Relaxed structures from a DFT study of the Ru vacancy at the I2 stacking fault on (0001) in Ru (P63/mmc)

They can include metastable forms and reference structures, such as a clean host or a free molecule. Learned potentials proposed many of the starting structures, and made any amorphous part.

A guest at one site (Ru143), relaxed in r2SCAN:
143
Lattice="8.1128 -4.6839 0 0 9.3679 0 -1.3521 -0.7807 25.6536" pbc="T T T"
Ru 6.763 -3.903 2.092
Ru 2.705 -1.56 2.089
Ru 5.411 -1.561 2.095
Ru 1.352 0.781 2.103
Ru 4.057 0.781 2.092
Ru 6.762 0.781 2.095
Ru 0.002 3.123 2.089
Ru 2.705 3.123 2.092
Ru 5.408 3.122 2.094
Ru 1.354 5.466 2.095
Ru 4.057 5.465 2.095
Ru 0.002 7.809 2.092
Ru 4.06 -2.34 4.229
Ru 6.766 -2.341 4.241
Ru 0.004 0.002 4.226
Ru 2.708 0.002 4.227
Ru 5.412 0.003 4.227
Ru 1.356 2.344 4.227
Ru 4.058 2.343 4.241
Ru 6.764 2.343 4.229
Ru 0.003 4.686 4.229
Ru 2.708 4.686 4.227
Ru 5.412 4.686 4.229
Ru 1.356 7.029 4.241
Ru 6.771 -3.909 6.373
Ru 2.706 -1.551 6.37
Ru 5.412 -1.562 6.376
Ru 1.353 0.781 6.372
Ru 4.049 0.774 6.374
Ru 6.761 0.781 6.364
Ru 0.01 3.119 6.37
Ru 2.695 3.119 6.374
Ru 5.407 3.122 6.372
Ru 1.353 5.468 6.376
Ru 4.057 5.465 6.364
Ru 0.001 7.819 6.373
Ru 4.064 -2.345 8.471
Ru 6.776 -2.349 8.488
Ru 0.031 0.018 8.502
Ru 2.678 0.018 8.502
Ru 5.418 -0.002 8.47
Ru 1.355 2.311 8.502
Ru 4.047 2.336 8.486
Ru 6.757 2.34 8.471
Ru 0.002 4.692 8.471
Ru 2.707 4.693 8.47
Ru 5.405 4.682 8.471
Ru 1.354 7.042 8.488
Ru 6.727 -3.92 10.611
Ru 2.719 -1.581 10.609
Ru 5.397 -1.567 10.606
Ru 4.064 0.762 10.61
Ru 6.749 0.776 10.598
Ru -0.01 3.145 10.609
Ru 2.691 3.139 10.61
Ru 5.403 3.119 10.606
Ru 1.342 5.457 10.606
Ru 4.047 5.457 10.598
Ru -0.032 7.786 10.611
Ru 5.427 -3.112 12.838
Ru 1.36 -0.799 12.822
Ru 4.045 -0.764 12.819
Ru 6.769 -0.784 12.838
Ru -0.012 1.577 12.822
Ru 2.731 1.577 12.821
Ru 5.412 1.571 12.839
Ru 1.361 3.885 12.819
Ru 4.067 3.901 12.839
Ru 6.791 3.921 12.82
Ru 0.018 6.256 12.838
Ru 2.706 6.254 12.838
Ru 6.772 -2.35 14.943
Ru 4.043 2.334 14.944
Ru 1.351 7.039 14.943
Ru 4.058 -2.342 14.966
Ru 0.005 0.003 14.96
Ru 2.698 0.002 14.959
Ru 5.408 -0.004 14.966
Ru 1.351 2.335 14.959
Ru 6.757 2.342 14.966
Ru 0.001 4.686 14.966
Ru 2.7 4.686 14.966
Ru 5.406 4.68 14.966
Ru 5.41 -3.122 17.074
Ru 1.351 -0.779 17.079
Ru 4.054 -0.779 17.071
Ru 6.76 -0.782 17.074
Ru 0.001 1.56 17.079
Ru 2.702 1.56 17.079
Ru 5.407 1.561 17.074
Ru 1.352 3.9 17.071
Ru 4.056 3.902 17.074
Ru 6.764 3.905 17.07
Ru 0.001 6.246 17.074
Ru 2.703 6.246 17.074
Ru 4.053 -2.344 19.218
Ru 6.757 -2.344 19.213
Ru -0.005 -0.003 19.221
Ru 2.701 -0.002 19.219
Ru 5.405 -0.003 19.219
Ru 1.348 2.34 19.219
Ru 4.053 2.34 19.212
Ru 6.757 2.34 19.218
Ru -0.004 4.682 19.218
Ru 2.7 4.682 19.219
Ru 5.405 4.682 19.218
Ru 1.348 7.023 19.213
Ru 4.054 -0.782 21.348
Ru 1.35 3.902 21.348
Ru 6.759 3.902 21.35
Ru 5.407 -3.123 21.354
Ru 1.351 -0.782 21.356
Ru 6.759 -0.782 21.352
Ru -0.002 1.561 21.356
Ru 2.703 1.561 21.357
Ru 5.407 1.56 21.351
Ru 4.054 3.902 21.351
Ru -0.002 6.244 21.354
Ru 2.702 6.244 21.352
Ru 4.054 -2.343 23.485
Ru 6.758 -2.343 23.481
Ru -0.004 -0.002 23.489
Ru 2.702 -0.002 23.485
Ru 5.405 -0.002 23.486
Ru 1.35 2.341 23.485
Ru 4.054 2.341 23.482
Ru 6.758 2.34 23.484
Ru -0.002 4.683 23.485
Ru 2.701 4.682 23.486
Ru 5.406 4.683 23.484
Ru 1.35 7.024 23.481
Ru 5.41 -3.122 25.618
Ru -1.35 -0.779 25.612
Ru 1.354 -0.78 25.614
Ru 4.059 -0.779 25.615
Ru 6.762 -0.78 25.617
Ru 0.002 1.563 25.614
Ru 2.706 1.562 25.619
Ru 5.411 1.562 25.617
Ru 1.355 3.904 25.615
Ru 4.058 3.905 25.617
Ru 0.001 6.246 25.618
Ru 2.706 6.246 25.617

A guest at one site (Ru143), relaxed in r2SCAN:
143
Lattice="8.1128 -4.6839 0 0 9.3679 0 -1.3521 -0.7807 25.6536" pbc="T T T"
Ru 6.761 -3.902 2.095
Ru 2.704 -1.558 2.107
Ru 5.41 -1.56 2.095
Ru 1.355 0.782 2.094
Ru 4.058 0.781 2.094
Ru 6.762 0.782 2.093
Ru 0.002 3.121 2.107
Ru 2.706 3.124 2.094
Ru 5.414 3.125 2.108
Ru 1.354 5.465 2.095
Ru 4.059 5.465 2.093
Ru 0.001 7.806 2.095
Ru 4.059 -2.339 4.236
Ru 6.764 -2.344 4.23
Ru 0.005 0.003 4.24
Ru 2.705 0.007 4.231
Ru 5.413 0.003 4.229
Ru 1.358 2.339 4.231
Ru 4.061 2.345 4.235
Ru 6.77 2.345 4.233
Ru 0.004 4.685 4.236
Ru 2.709 4.686 4.229
Ru 5.416 4.691 4.233
Ru 1.352 7.03 4.23
Ru 6.793 -3.923 6.366
Ru 2.693 -1.555 6.374
Ru 5.406 -1.559 6.367
Ru 1.322 0.763 6.368
Ru 4.059 0.782 6.366
Ru 6.761 0.778 6.367
Ru 0 3.11 6.374
Ru 2.707 3.125 6.366
Ru 5.421 3.13 6.376
Ru 1.353 5.461 6.367
Ru 4.054 5.466 6.367
Ru -0.001 7.845 6.366
Ru 6.774 -2.359 8.474
Ru 4.059 -2.34 8.475
Ru 2.685 -0.001 8.475
Ru 5.411 0.002 8.47
Ru 1.342 2.326 8.475
Ru 4.057 2.342 8.474
Ru 6.773 2.364 8.477
Ru 0.003 4.685 8.475
Ru 2.707 4.685 8.47
Ru 5.434 4.684 8.477
Ru 1.345 7.046 8.474
Ru 6.759 -3.912 10.613
Ru 2.683 -1.562 10.591
Ru 5.399 -1.565 10.603
Ru 1.338 0.772 10.615
Ru 4.05 0.779 10.604
Ru 6.752 0.771 10.604
Ru -0.011 3.104 10.591
Ru 2.699 3.118 10.604
Ru 5.407 3.122 10.592
Ru 1.344 5.458 10.603
Ru 4.044 5.462 10.604
Ru -0.009 7.81 10.613
Ru 5.439 -3.134 12.788
Ru 1.358 -0.773 12.839
Ru 4.07 -0.78 12.833
Ru 6.771 -0.767 12.832
Ru 2.682 1.549 12.785
Ru 0.01 1.562 12.839
Ru 5.412 1.563 12.832
Ru 1.36 3.915 12.833
Ru 4.06 3.906 12.832
Ru 6.771 3.909 12.843
Ru 2.721 6.247 12.832
Ru 0.005 6.277 12.788
Ru 4.054 -2.343 14.964
Ru 6.754 -2.344 14.964
Ru -0.002 -0.001 14.973
Ru 2.704 0.001 14.963
Ru 5.406 -0.001 14.955
Ru 1.352 2.341 14.963
Ru 4.054 2.34 14.965
Ru 6.76 2.339 14.963
Ru -0.002 4.682 14.964
Ru 2.702 4.683 14.955
Ru 5.405 4.685 14.963
Ru 1.347 7.021 14.964
Ru 5.407 -3.122 17.076
Ru 1.353 -0.783 17.077
Ru 4.056 -0.782 17.081
Ru 6.761 -0.78 17.079
Ru -0.001 1.563 17.077
Ru 2.705 1.562 17.075
Ru 5.406 1.561 17.078
Ru 1.351 3.904 17.081
Ru 4.055 3.902 17.078
Ru 6.758 3.902 17.08
Ru 0 6.243 17.076
Ru 2.704 6.245 17.079
Ru 4.052 -2.344 19.22
Ru 6.757 -2.345 19.222
Ru -0.005 -0.003 19.217
Ru 2.7 -0.001 19.218
Ru 5.405 -0.002 19.21
Ru 1.349 2.339 19.218
Ru 4.053 2.34 19.222
Ru 6.757 2.34 19.22
Ru -0.004 4.682 19.22
Ru 2.7 4.682 19.21
Ru 5.405 4.681 19.22
Ru 1.347 7.024 19.222
Ru 5.407 -3.122 21.352
Ru 1.351 -0.781 21.355
Ru 4.056 -0.781 21.357
Ru 6.758 -0.782 21.355
Ru -0.001 1.561 21.355
Ru 2.704 1.561 21.352
Ru 5.407 1.56 21.354
Ru 1.352 3.903 21.357
Ru 4.054 3.903 21.354
Ru 6.76 3.903 21.364
Ru 0 6.244 21.352
Ru 2.702 6.244 21.355
Ru 4.054 -2.343 23.489
Ru 6.758 -2.343 23.49
Ru -0.001 -0.001 23.482
Ru 2.702 -0.001 23.487
Ru 5.407 -0.001 23.485
Ru 1.35 2.341 23.487
Ru 4.056 2.342 23.491
Ru 6.758 2.341 23.483
Ru -0.002 4.682 23.489
Ru 2.703 4.683 23.485
Ru 5.406 4.683 23.483
Ru 1.35 7.024 23.49
Ru 2.705 -3.121 25.62
Ru 5.411 -3.121 25.614
Ru -1.349 -0.779 25.627
Ru 1.353 -0.778 25.615
Ru 4.06 -0.779 25.621
Ru 0.003 1.561 25.615
Ru 2.709 1.564 25.618
Ru 5.412 1.564 25.615
Ru -1.35 3.903 25.62
Ru 1.355 3.905 25.621
Ru 4.06 3.905 25.615
Ru 0.003 6.247 25.614

A guest at one site (Ru143), relaxed in r2SCAN:
143
Lattice="8.1128 -4.6839 0 0 9.3679 0 -1.3521 -0.7807 25.6536" pbc="T T T"
Ru 6.768 -3.906 2.101
Ru 2.706 -1.555 2.099
Ru 5.411 -1.561 2.1
Ru 1.353 0.781 2.103
Ru 4.054 0.778 2.1
Ru 6.762 0.782 2.094
Ru 0.007 3.121 2.099
Ru 2.7 3.122 2.1
Ru 5.409 3.123 2.099
Ru 1.354 5.467 2.1
Ru 4.058 5.465 2.094
Ru 0.001 7.814 2.101
Ru 4.065 -2.342 4.226
Ru 6.774 -2.345 4.238
Ru 0.034 0.02 4.234
Ru 2.678 0.02 4.232
Ru 5.417 0 4.226
Ru 1.357 2.309 4.232
Ru 4.052 2.34 4.237
Ru 6.76 2.343 4.226
Ru 0.004 4.691 4.226
Ru 2.708 4.691 4.226
Ru 5.409 4.683 4.226
Ru 1.357 7.039 4.238
Ru 6.776 -3.903 6.363
Ru 5.407 -1.561 6.361
Ru 2.699 -1.549 6.364
Ru 4.04 0.781 6.362
Ru 6.76 0.781 6.362
Ru 0.008 3.112 6.364
Ru 2.697 3.108 6.362
Ru 5.411 3.124 6.363
Ru 1.352 5.464 6.361
Ru 4.056 5.464 6.362
Ru 0.008 7.82 6.363
Ru 4.065 -2.344 8.471
Ru 6.771 -2.345 8.461
Ru 0.041 0.024 8.461
Ru 2.662 0.028 8.462
Ru 5.415 -0.004 8.471
Ru 1.355 2.292 8.462
Ru 4.051 2.339 8.46
Ru 6.757 2.34 8.471
Ru 0.003 4.692 8.471
Ru 2.704 4.692 8.471
Ru 5.405 4.681 8.471
Ru 1.355 7.037 8.461
Ru 6.754 -3.925 10.594
Ru 2.707 -1.557 10.598
Ru 5.395 -1.563 10.594
Ru 1.338 0.772 10.609
Ru 4.047 0.758 10.592
Ru 6.748 0.772 10.603
Ru 0.006 3.123 10.598
Ru 2.68 3.126 10.592
Ru 5.404 3.12 10.6
Ru 1.344 5.454 10.594
Ru 4.043 5.457 10.603
Ru -0.022 7.812 10.594
Ru 5.426 -3.118 12.829
Ru 1.362 -0.788 12.835
Ru 4.063 -0.775 12.824
Ru 6.776 -0.782 12.827
Ru -0.001 1.574 12.835
Ru 2.724 1.573 12.837
Ru 5.408 1.567 12.827
Ru 1.36 3.907 12.824
Ru 4.061 3.901 12.827
Ru 6.769 3.908 12.825
Ru 0.012 6.258 12.829
Ru 2.711 6.259 12.827
Ru 4.055 -2.343 14.966
Ru 6.758 -2.343 14.966
Ru -0.001 -0.001 14.965
Ru 2.703 -0.001 14.962
Ru 5.408 -0.001 14.967
Ru 1.35 2.341 14.962
Ru 4.056 2.342 14.966
Ru 6.759 2.34 14.965
Ru -0.002 4.683 14.966
Ru 2.703 4.684 14.967
Ru 5.406 4.683 14.965
Ru 1.35 7.024 14.966
Ru 5.408 -3.124 17.081
Ru 1.351 -0.78 17.08
Ru 4.057 -0.781 17.078
Ru 6.76 -0.78 17.08
Ru 0 1.56 17.08
Ru 2.703 1.561 17.081
Ru 5.409 1.56 17.079
Ru 1.352 3.903 17.078
Ru 4.056 3.904 17.079
Ru 6.761 3.903 17.078
Ru -0.001 6.245 17.081
Ru 2.705 6.244 17.08
Ru 4.053 -2.343 19.222
Ru 6.757 -2.344 19.219
Ru -0.005 -0.003 19.228
Ru 2.701 -0.002 19.221
Ru 5.404 -0.003 19.223
Ru 1.349 2.34 19.221
Ru 4.053 2.34 19.219
Ru 6.757 2.341 19.221
Ru -0.003 4.682 19.222
Ru 2.7 4.682 19.223
Ru 5.405 4.681 19.221
Ru 1.349 7.024 19.219
Ru 5.407 -3.123 21.359
Ru 1.351 -0.781 21.355
Ru 4.055 -0.781 21.358
Ru 6.759 -0.781 21.358
Ru -0.001 1.561 21.355
Ru 2.703 1.561 21.359
Ru 5.408 1.561 21.358
Ru 1.351 3.903 21.358
Ru 4.055 3.903 21.358
Ru 6.759 3.903 21.355
Ru -0.001 6.244 21.359
Ru 2.703 6.244 21.358
Ru 4.055 -2.343 23.491
Ru 6.759 -2.344 23.485
Ru -0.002 -0.001 23.497
Ru 2.701 -0.002 23.486
Ru 5.406 -0.001 23.491
Ru 1.349 2.34 23.486
Ru 4.054 2.341 23.49
Ru 6.759 2.342 23.486
Ru -0.002 4.683 23.491
Ru 2.702 4.683 23.491
Ru 5.407 4.682 23.486
Ru 1.35 7.025 23.485
Ru 2.706 -3.122 25.62
Ru 5.413 -3.122 25.629
Ru -1.35 -0.78 25.618
Ru 1.355 -0.78 25.619
Ru 4.058 -0.779 25.62
Ru 0.002 1.563 25.619
Ru 2.705 1.561 25.629
Ru 5.412 1.562 25.62
Ru -1.35 3.905 25.62
Ru 1.355 3.904 25.62
Ru 4.059 3.905 25.62
Ru 0.002 6.249 25.629

A guest at one site (Ru143), relaxed in r2SCAN:
143
Lattice="8.1128 -4.6839 0 0 9.3679 0 -1.3521 -0.7807 25.6536" pbc="T T T"
Ru 6.777 -3.901 2.089
Ru 5.408 -1.56 2.089
Ru 2.697 -1.549 2.089
Ru 4.042 0.783 2.089
Ru 6.761 0.782 2.089
Ru 0.007 3.11 2.089
Ru 2.699 3.109 2.089
Ru 5.413 3.125 2.088
Ru 1.353 5.463 2.089
Ru 4.057 5.464 2.089
Ru 0.01 7.819 2.089
Ru 4.064 -2.342 4.219
Ru 6.775 -2.345 4.209
Ru 0.033 0.019 4.214
Ru 2.679 0.02 4.215
Ru 5.416 0 4.22
Ru 1.357 2.31 4.215
Ru 4.051 2.339 4.209
Ru 6.761 2.343 4.22
Ru 0.004 4.69 4.219
Ru 2.708 4.69 4.22
Ru 5.409 4.684 4.22
Ru 1.357 7.039 4.209
Ru 5.41 -1.562 6.349
Ru 1.352 0.781 6.347
Ru 1.352 5.467 6.349
Ru 6.767 -3.906 6.351
Ru 2.705 -1.555 6.354
Ru 4.052 0.778 6.351
Ru 6.761 0.781 6.357
Ru 0.006 3.121 6.354
Ru 2.7 3.12 6.351
Ru 5.408 3.122 6.351
Ru 4.057 5.465 6.357
Ru 0.001 7.813 6.351
Ru 4.058 -2.341 8.468
Ru 6.764 -2.342 8.459
Ru 0.002 0.001 8.47
Ru 2.706 0.001 8.471
Ru 5.409 0.001 8.468
Ru 1.354 2.343 8.471
Ru 4.056 2.342 8.459
Ru 6.764 2.343 8.468
Ru 0.002 4.685 8.468
Ru 2.706 4.684 8.468
Ru 5.412 4.686 8.468
Ru 1.354 7.029 8.459
Ru 6.754 -3.912 10.607
Ru 2.697 -1.567 10.609
Ru 5.398 -1.563 10.6
Ru 1.341 0.774 10.596
Ru 4.05 0.772 10.607
Ru 6.75 0.774 10.599
Ru -0.009 3.119 10.609
Ru 2.694 3.121 10.607
Ru 5.4 3.118 10.603
Ru 1.345 5.457 10.6
Ru 4.045 5.458 10.599
Ru -0.011 7.805 10.607
Ru 5.421 -3.118 12.837
Ru 1.365 -0.781 12.836
Ru 4.065 -0.777 12.83
Ru 6.773 -0.778 12.834
Ru 0.006 1.572 12.836
Ru 2.716 1.568 12.838
Ru 5.415 1.569 12.832
Ru 1.36 3.909 12.83
Ru 4.066 3.906 12.832
Ru 6.767 3.907 12.83
Ru 0.01 6.254 12.837
Ru 2.713 6.255 12.834
Ru 4.055 -2.343 14.97
Ru 6.759 -2.343 14.969
Ru -0.002 -0.001 14.974
Ru 2.703 0 14.97
Ru 5.406 -0.002 14.971
Ru 1.351 2.341 14.97
Ru 4.054 2.341 14.969
Ru 6.76 2.341 14.969
Ru -0.001 4.683 14.97
Ru 2.702 4.683 14.971
Ru 5.407 4.684 14.969
Ru 1.35 7.025 14.969
Ru 5.407 -3.123 17.087
Ru 1.352 -0.78 17.082
Ru 4.056 -0.781 17.085
Ru 6.759 -0.78 17.085
Ru 0 1.561 17.082
Ru 2.703 1.561 17.088
Ru 5.409 1.56 17.085
Ru 1.352 3.903 17.085
Ru 4.056 3.905 17.085
Ru 6.76 3.903 17.081
Ru -0.001 6.245 17.087
Ru 2.704 6.244 17.085
Ru 4.053 -2.344 19.227
Ru 6.757 -2.345 19.221
Ru -0.004 -0.002 19.238
Ru 2.7 -0.003 19.223
Ru 5.405 -0.002 19.228
Ru 1.347 2.339 19.223
Ru 4.052 2.339 19.226
Ru 6.757 2.341 19.223
Ru -0.003 4.682 19.227
Ru 2.701 4.682 19.228
Ru 5.406 4.681 19.223
Ru 1.348 7.024 19.221
Ru 5.409 -3.125 21.372
Ru 1.352 -0.782 21.359
Ru 4.055 -0.781 21.361
Ru 6.758 -0.782 21.361
Ru -0.001 1.562 21.359
Ru 2.701 1.559 21.372
Ru 5.408 1.56 21.361
Ru 1.352 3.902 21.361
Ru 4.055 3.903 21.361
Ru 6.759 3.902 21.359
Ru -0.002 6.246 21.372
Ru 2.702 6.244 21.361
Ru 4.055 -2.344 23.497
Ru 6.764 -2.346 23.492
Ru -0.002 -0.001 23.498
Ru 2.697 -0.005 23.494
Ru 5.406 -0.002 23.491
Ru 1.344 2.339 23.494
Ru 4.053 2.34 23.496
Ru 6.758 2.347 23.494
Ru -0.002 4.684 23.497
Ru 2.702 4.682 23.491
Ru 5.411 4.679 23.494
Ru 1.351 7.03 23.492
Ru 2.711 -3.123 25.617
Ru 5.421 -3.126 25.627
Ru -1.321 -0.763 25.621
Ru 1.325 -0.761 25.622
Ru 4.062 -0.782 25.617
Ru 0.003 1.528 25.622
Ru 2.697 1.557 25.627
Ru 5.407 1.561 25.616
Ru -1.349 3.909 25.617
Ru 1.353 3.909 25.617
Ru 4.055 3.902 25.616
Ru 0.003 6.258 25.627

A guest at one site (Ru143), relaxed in r2SCAN:
143
Lattice="8.1128 -4.6839 0 0 9.3679 0 -1.3521 -0.7807 25.6536" pbc="T T T"
Ru 6.792 -3.921 2.081
Ru 2.696 -1.556 2.075
Ru 5.405 -1.559 2.086
Ru 1.322 0.763 2.08
Ru 4.061 0.785 2.086
Ru 6.762 0.777 2.086
Ru 0.001 3.113 2.075
Ru 2.71 3.124 2.086
Ru 5.418 3.128 2.074
Ru 1.352 5.46 2.086
Ru 4.054 5.468 2.086
Ru 0 7.843 2.081
Ru 4.058 -2.339 4.211
Ru 6.763 -2.346 4.215
Ru 0.004 0.002 4.207
Ru 2.703 0.006 4.212
Ru 5.412 0.002 4.217
Ru 1.357 2.338 4.212
Ru 4.061 2.345 4.213
Ru 6.77 2.345 4.212
Ru 0.003 4.684 4.211
Ru 2.708 4.686 4.217
Ru 5.416 4.69 4.212
Ru 1.35 7.03 4.215
Ru 2.704 -1.56 6.346
Ru 0.001 3.121 6.346
Ru 5.411 3.124 6.346
Ru 6.76 -3.903 6.356
Ru 5.409 -1.56 6.355
Ru 1.352 0.781 6.357
Ru 4.057 0.779 6.356
Ru 6.76 0.781 6.356
Ru 2.703 3.124 6.356
Ru 1.353 5.464 6.355
Ru 4.057 5.464 6.356
Ru 0 7.806 6.356
Ru 4.056 -2.341 8.468
Ru 6.762 -2.342 8.473
Ru 0.002 0.001 8.463
Ru 2.705 0.001 8.472
Ru 5.41 0.001 8.468
Ru 1.353 2.342 8.472
Ru 4.06 2.344 8.469
Ru 6.763 2.344 8.473
Ru 0.001 4.683 8.468
Ru 2.706 4.685 8.468
Ru 5.411 4.685 8.473
Ru 1.353 7.027 8.473
Ru 6.749 -3.906 10.608
Ru 2.695 -1.567 10.602
Ru 5.399 -1.566 10.602
Ru 1.345 0.777 10.612
Ru 4.047 0.775 10.603
Ru 6.753 0.776 10.605
Ru -0.009 3.117 10.602
Ru 2.695 3.117 10.603
Ru 5.397 3.116 10.602
Ru 1.343 5.459 10.602
Ru 4.049 5.46 10.605
Ru -0.009 7.798 10.608
Ru 5.417 -3.117 12.834
Ru 1.361 -0.775 12.836
Ru 4.068 -0.773 12.839
Ru 6.769 -0.773 12.838
Ru 0.01 1.566 12.836
Ru 2.711 1.565 12.834
Ru 5.418 1.565 12.837
Ru 1.364 3.909 12.839
Ru 4.064 3.91 12.837
Ru 6.774 3.911 12.847
Ru 2.715 6.249 12.838
Ru 0.009 6.25 12.834
Ru 4.054 -2.342 14.974
Ru 6.76 -2.342 14.974
Ru -0.001 -0.001 14.97
Ru 2.703 -0.001 14.973
Ru 5.408 -0.001 14.972
Ru 1.351 2.342 14.973
Ru 4.056 2.342 14.975
Ru 6.76 2.342 14.969
Ru -0.001 4.682 14.974
Ru 2.703 4.684 14.972
Ru 5.408 4.683 14.969
Ru 1.351 7.025 14.974
Ru 5.409 -3.123 17.083
Ru 1.351 -0.78 17.084
Ru 4.057 -0.78 17.088
Ru 6.76 -0.782 17.089
Ru 0 1.561 17.084
Ru 2.706 1.562 17.088
Ru 5.409 1.562 17.084
Ru 1.352 3.904 17.088
Ru 4.057 3.903 17.084
Ru 6.761 3.904 17.096
Ru 0 6.246 17.083
Ru 2.703 6.246 17.089
Ru 4.053 -2.344 19.228
Ru 6.758 -2.347 19.238
Ru -0.002 -0.001 19.226
Ru 2.701 -0.002 19.227
Ru 5.405 -0.002 19.227
Ru 1.349 2.34 19.227
Ru 4.056 2.342 19.238
Ru 6.757 2.338 19.226
Ru -0.003 4.682 19.228
Ru 2.701 4.682 19.227
Ru 5.404 4.683 19.226
Ru 1.347 7.026 19.238
Ru 5.407 -3.129 21.364
Ru 1.346 -0.778 21.365
Ru 4.055 -0.781 21.36
Ru 6.759 -0.783 21.367
Ru -0.001 1.555 21.365
Ru 2.704 1.561 21.366
Ru 5.413 1.562 21.366
Ru 1.351 3.903 21.36
Ru 4.059 3.906 21.366
Ru 6.759 3.903 21.368
Ru -0.006 6.247 21.364
Ru 2.701 6.246 21.367
Ru 6.757 -2.355 23.497
Ru 4.05 -2.341 23.488
Ru -0.033 -0.019 23.494
Ru 2.705 0.001 23.488
Ru 5.406 -0.006 23.487
Ru 1.353 2.342 23.488
Ru 4.063 2.346 23.498
Ru 6.757 2.376 23.492
Ru -0.003 4.678 23.488
Ru 2.698 4.685 23.487
Ru 5.437 4.664 23.492
Ru 1.339 7.03 23.497
Ru 2.708 -3.122 25.614
Ru 5.418 -3.133 25.613
Ru 1.339 -0.781 25.613
Ru 4.058 -0.779 25.613
Ru -0.007 1.55 25.613
Ru 2.704 1.561 25.613
Ru 5.418 1.577 25.613
Ru -1.35 3.906 25.614
Ru 1.355 3.904 25.613
Ru 4.075 3.904 25.613
Ru -0.004 6.259 25.613
